Relaxed surfaces of InGeF6 (R-3)

Miller indices refer to the conventional cell with roughly a = 5.3 Å, c = 14.1 Å. A slab's termination, or an adsorbate's site, needn't be the most stable one. Unless it was free, the lattice is the bulk crystal's, which may come from another functional.

A (10-14) slab (24 F, 4 Ge and 4 In atoms), relaxed in r2SCAN+rVV10 with the first 12 atoms held:
32
Lattice="5.0975 0 0 0.0135 7.567 0 0 0 25.9579" pbc="T T F"
F 1.76 1.254 11.562
In 2.55 3.404 11.589
F 3.341 5.553 11.617
Ge 2.557 7.187 11.589
F 1.082 6.48 12.369
F 4.406 2.676 12.729
F 3.245 7.536 13.229
F 1.472 3.731 13.589
F 4.31 4.658 14.341
F 0.781 1.39 14.396
Ge 5.094 3.024 14.369
In 5.101 6.807 14.369
F 4.506 3.164 7.63
F 1.554 4.649 8.33
In 5.038 0.028 8.511
Ge 0.197 3.822 9.009
F 4.351 5.298 9.195
F 1.112 2.342 9.382
F 1.829 6.875 10.015
F 3.858 3.012 10.108
F 4.023 0.286 10.878
F 0.878 4.265 10.861
F 3.615 2.358 15.08
F 1.676 5.946 15.098
F 0.725 3.336 15.943
F 3.794 7.199 15.85
F 1.429 0.302 16.577
F 3.3 4.913 16.763
Ge 2.357 6.39 16.949
In 2.6 2.616 17.447
F 1.001 5.562 17.629
F 3.147 7.047 18.328
